Relaxed structures: amorphous B43Al33Si24 oxide

A learned potential made each cell by melting and quenching, and DFT then relaxed it at 0 K.

A cell of the glass, with its volume free (Al13B17O63Si9), relaxed in r2SCAN+rVV10:
102
Lattice="10.8615 0 0 0 10.8615 0 0 0 10.8615" pbc="T T T"
O 10.123 1.971 0.042
Si 2.445 4.588 0.372
Al 2.686 7.376 0.488
O 6.182 5.402 0.612
O 0.697 10.736 0.69
O 5.29 1.096 1
O 3.99 4.519 1.015
B 4.875 5.516 0.987
Al 0.497 8.845 0.994
B 4.03 0.609 1.133
O 9.468 5.832 1.168
Si 10.803 1.241 1.311
O 4.353 6.862 1.372
O 1.505 4.611 1.734
O 1.422 7.309 1.697
B 6.418 0.981 1.755
O 7.255 2.031 1.777
O 3.36 0.376 2.232
O 0.998 2.062 2.204
O 9.578 0.847 2.339
O 6.698 10.693 2.415
O 10.621 9.041 2.573
O 9.187 3.445 2.655
Al 9.113 5.152 2.69
Si 8.546 2.01 2.792
O 6.181 8.204 2.785
Si 4.686 7.639 2.867
Al 1.234 6.104 2.951
O 3.573 8.757 3.017
Al 1.83 3.305 3.067
Si 6.736 9.539 3.513
Al 3.036 10.307 3.628
O 10.64 5.326 3.679
O 2.429 5.095 3.825
O 7.95 5.719 3.83
O 4.782 3.963 3.852
O 3.018 2.393 4.02
Si 0.324 8.984 4.031
O 4.593 6.577 4.066
O 8.203 9.29 4.078
O 7.913 1.777 4.29
O 1.093 7.498 4.316
B 4.277 2.755 4.414
O 1.428 10.144 4.391
Si 3.936 5.174 4.499
O 5.776 9.957 4.737
B 10.458 4.54 4.828
B 7.97 4.991 4.976
O 0.634 3.668 5.219
B 8.797 8.954 5.253
O 10.154 9.016 5.288
O 5.046 2.173 5.357
O 3.592 10.407 5.369
B 8.54 1.791 5.504
O 9.257 4.491 5.45
O 9.822 1.558 5.687
O 6.894 4.618 5.665
B 4.862 9.983 5.722
B 1.331 7.312 5.765
O 3.605 4.894 6.046
Al 6.154 3.195 6.268
O 1.058 6.106 6.269
O 8.059 8.581 6.333
Al 2.05 10.066 6.29
Al 1.913 4.617 6.388
O 1.799 8.368 6.423
O 7.658 2.103 6.61
Al 0.178 2.372 6.66
O 1.295 0.855 6.769
O 5.031 9.537 6.987
O 7.082 0.097 7.603
O 1.485 3.441 7.568
B 8.25 8.5 7.693
B 7.562 1.343 7.839
O 5.646 3.47 7.88
B 1.648 0.588 8.075
O 10.217 2.475 8.236
Si 6.124 9.783 8.154
O 2.306 10.258 8.235
O 9.454 8.519 8.305
O 7.08 8.522 8.456
O 4.789 1.621 9.05
O 7.781 1.84 9.045
B 5.433 2.855 9.027
O 1.355 1.201 9.236
Al 0.84 3.053 9.219
O 9.112 6.592 9.542
B 9.661 7.867 9.527
O 5.289 10.191 9.493
Al 9.166 2.733 9.646
B 4.623 0.492 9.728
O 10.394 4.289 9.891
O 5.777 3.427 10.231
Al 1.916 10.552 10.185
O 2.141 3.332 10.345
O 8.014 4.259 10.379
O 2.479 5.972 10.402
Si 9.35 5.344 10.521
O 10.33 8.413 10.532
O 3.528 0.382 10.681
B 6.641 4.338 10.682
O 2.15 8.914 10.809

A cell of the glass, with its volume free (Al12B16O60Si9), relaxed in r2SCAN+rVV10:
97
Lattice="10.6018 0 0 0 10.6018 0 0 0 10.6018" pbc="T T T"
Si 7.359 8.618 0.018
O 6.892 4.989 0.14
Al 4.352 9.83 0.091
O 0.982 2.498 0.411
B 5.678 4.223 0.391
Al 1.143 8.922 0.456
O 6.039 9.391 0.637
O 9.512 0.924 0.88
O 2.852 9.257 0.871
Si 8.321 2.022 0.953
O 3.314 6.32 1.012
O 8.13 7.809 1.214
O 6.938 1.483 1.431
O 9.574 5.982 1.385
B 9.417 7.318 1.367
O 4.422 0.405 1.455
Al 8.099 5.095 1.49
O 10.455 8.228 1.579
O 5.207 4.241 1.696
Al 0.917 1.647 1.897
Al 6.067 0.102 1.957
O 8.678 3.366 1.951
O 1.076 10.429 2.127
B 3.294 6.891 2.208
Al 2.953 10.517 2.351
B 5.77 4.916 2.719
O 2.539 1.703 2.762
O 7.005 5.385 2.807
O 4.521 7.278 2.769
O 2.154 7.12 2.945
Al 10.502 9.37 3.002
O 10.6 2.228 3.213
O 8.93 9.945 3.229
O 6.566 10.011 3.426
Si 9.3 3.018 3.543
B 3.132 2.171 3.918
O 4.397 2.645 3.945
O 4.93 5.249 3.92
B 5.012 6.714 3.871
B 7.787 9.731 3.931
O 3.455 10.061 3.941
B 1.905 7.888 4.089
O 8.206 2.042 4.219
O 0.727 8.51 4.23
O 9.476 4.369 4.376
O 5.688 7.376 4.807
B 7.17 2.323 5.049
O 2.89 8.068 5.05
O 2.443 2.207 5.134
Al 5.023 3.785 5.061
B 3.485 9.327 5.069
O 6.711 3.58 5.24
O 7.907 9.187 5.199
O 6.604 1.254 5.731
B 9.604 4.72 5.708
O 9.165 5.94 6.079
B 5.616 7.191 6.145
O 4.089 9.773 6.248
O 10.134 3.836 6.628
Si 2.858 2.529 6.665
O 4.33 3.44 6.746
O 4.462 6.679 6.674
Si 7.739 8.734 6.702
O 6.685 7.491 6.911
Si 7.069 0.912 7.219
O 1.8 3.558 7.268
O 9.121 8.251 7.344
O 3.063 1.211 7.549
O 0.6 6.652 7.5
Si 9.602 6.689 7.486
O 8.514 1.678 7.57
B 0.46 3.575 7.605
O 7.091 9.97 7.558
Si 3.379 10.194 7.671
O 2.059 9.302 7.824
B 4.318 6.294 7.981
O 7.195 4.147 8.166
O 6.274 1.908 8.32
Al 5.4 3.661 8.31
Al 1.702 7.699 8.26
O 5.316 5.529 8.509
Si 7.829 2.731 8.598
O 8.845 6.041 8.741
O 3.169 6.591 8.65
O 0.107 3.232 8.876
O 4.304 10.016 8.987
Al 7.122 5.897 9.07
O 6.807 7.568 9.574
B 0.964 3.407 10.017
O 5.074 3.528 10.034
O 1.704 4.529 10.028
O 1.336 7.514 10
O 8.274 2.725 10.11
O 0.153 10.019 10.142
Al 2.334 6.064 10.248
O 8.361 9.849 10.202
B 9.564 10.428 10.558

A cell of the glass, with its volume free (Al13B17O63Si9), relaxed in r2SCAN+rVV10:
102
Lattice="11.1314 0 0 0 11.1314 0 0 0 11.1314" pbc="T T T"
O 7.454 11.056 0.095
Si 5.426 4.172 0.254
O 7.779 6.634 0.307
O 4.183 10.239 0.272
O 4.5 2.974 0.734
O 8.81 4.314 0.741
O 10.615 6.404 0.671
O 0.341 9.008 0.706
O 2.827 0.994 0.924
Si 9.365 2.741 1.103
B 3.387 10.87 1.136
Si 7.744 5.415 1.327
O 6.307 4.756 1.526
Si 3.321 2.367 1.633
Al 7.95 0.283 1.708
O 8.244 1.961 1.899
O 2.206 3.446 1.912
Al 10.311 4.996 1.861
Al 0.625 7.182 1.866
O 9.417 10.507 1.866
O 10.576 3.282 2.015
Si 10.735 9.706 2.043
O 2.231 7.674 2.253
O 3.102 10.284 2.364
O 8.75 5.842 2.623
O 10.37 8.172 2.657
O 0.546 5.611 2.819
O 4.925 7.482 2.845
O 0.742 10.467 2.859
O 6.757 11.007 2.893
O 4.105 1.893 3
Si 3.374 7.135 3.242
O 7.243 8.03 3.226
Al 1.926 4.501 3.251
B 5.932 8.222 3.345
B 2.057 10.472 3.256
Al 8.858 7.487 3.374
O 3.265 5.585 3.485
B 5.868 10.698 3.762
O 5.48 9.362 4.111
B 4.321 1.552 4.258
O 4.995 0.335 4.54
O 2.397 10.595 4.556
O 2.022 3.52 4.705
O 3.133 8.011 4.733
O 9.606 9.44 4.795
O 9.476 7.145 5.042
Al 3.899 9.841 5.001
O 3.969 2.242 5.371
O 8.529 5.021 5.389
O 0.517 8.232 5.394
B 10.295 8.365 5.514
B 2.966 3.16 5.553
B 8.238 3.723 5.744
O 6.927 3.362 5.842
B 9.377 5.978 5.81
Si 1.925 7.607 5.869
O 9.172 2.779 6.017
O 1.817 6.049 6.043
B 9.194 9.962 5.989
O 8.534 11.074 6.234
O 5.041 4.896 6.393
B 5.866 3.829 6.53
O 0.232 3.501 6.69
O 4.21 9.838 6.7
B 10.309 2.75 6.835
O 2.965 3.719 6.88
O 10.105 6 6.914
O 9.75 8.964 6.919
Al 1.443 4.697 7.059
O 2.39 8.376 7.229
B 4.218 4.285 7.473
B 3.413 9.232 7.56
Al 8.643 0.779 7.735
O 5.314 3.167 7.653
O 10.109 1.86 7.93
Si 10.399 5.649 8.479
O 7.726 2.006 8.59
O 3.871 4.962 8.623
O 0.829 5.342 8.575
Al 9.859 8.998 8.79
O 8.727 10.513 8.825
O 9.411 4.486 8.967
O 3.575 9.413 8.96
Al 6.03 2.302 9.074
O 9.938 7.087 9.161
O 5.119 0.905 9.286
Al 9.206 2.807 9.286
O 3.851 7.152 9.433
O 0.261 9.467 9.45
O 6.331 9.454 9.538
B 4.09 5.82 9.648
B 3.124 8.234 9.676
Al 4.913 10.456 9.841
Si 7.725 9.988 10.095
O 6.354 3.583 10.22
O 8.862 8.822 10.421
O 2.056 8.287 10.487
B 0.887 9.007 10.531
O 9.708 2.157 10.78
Al 9.298 7.159 10.833
O 4.543 5.442 10.867
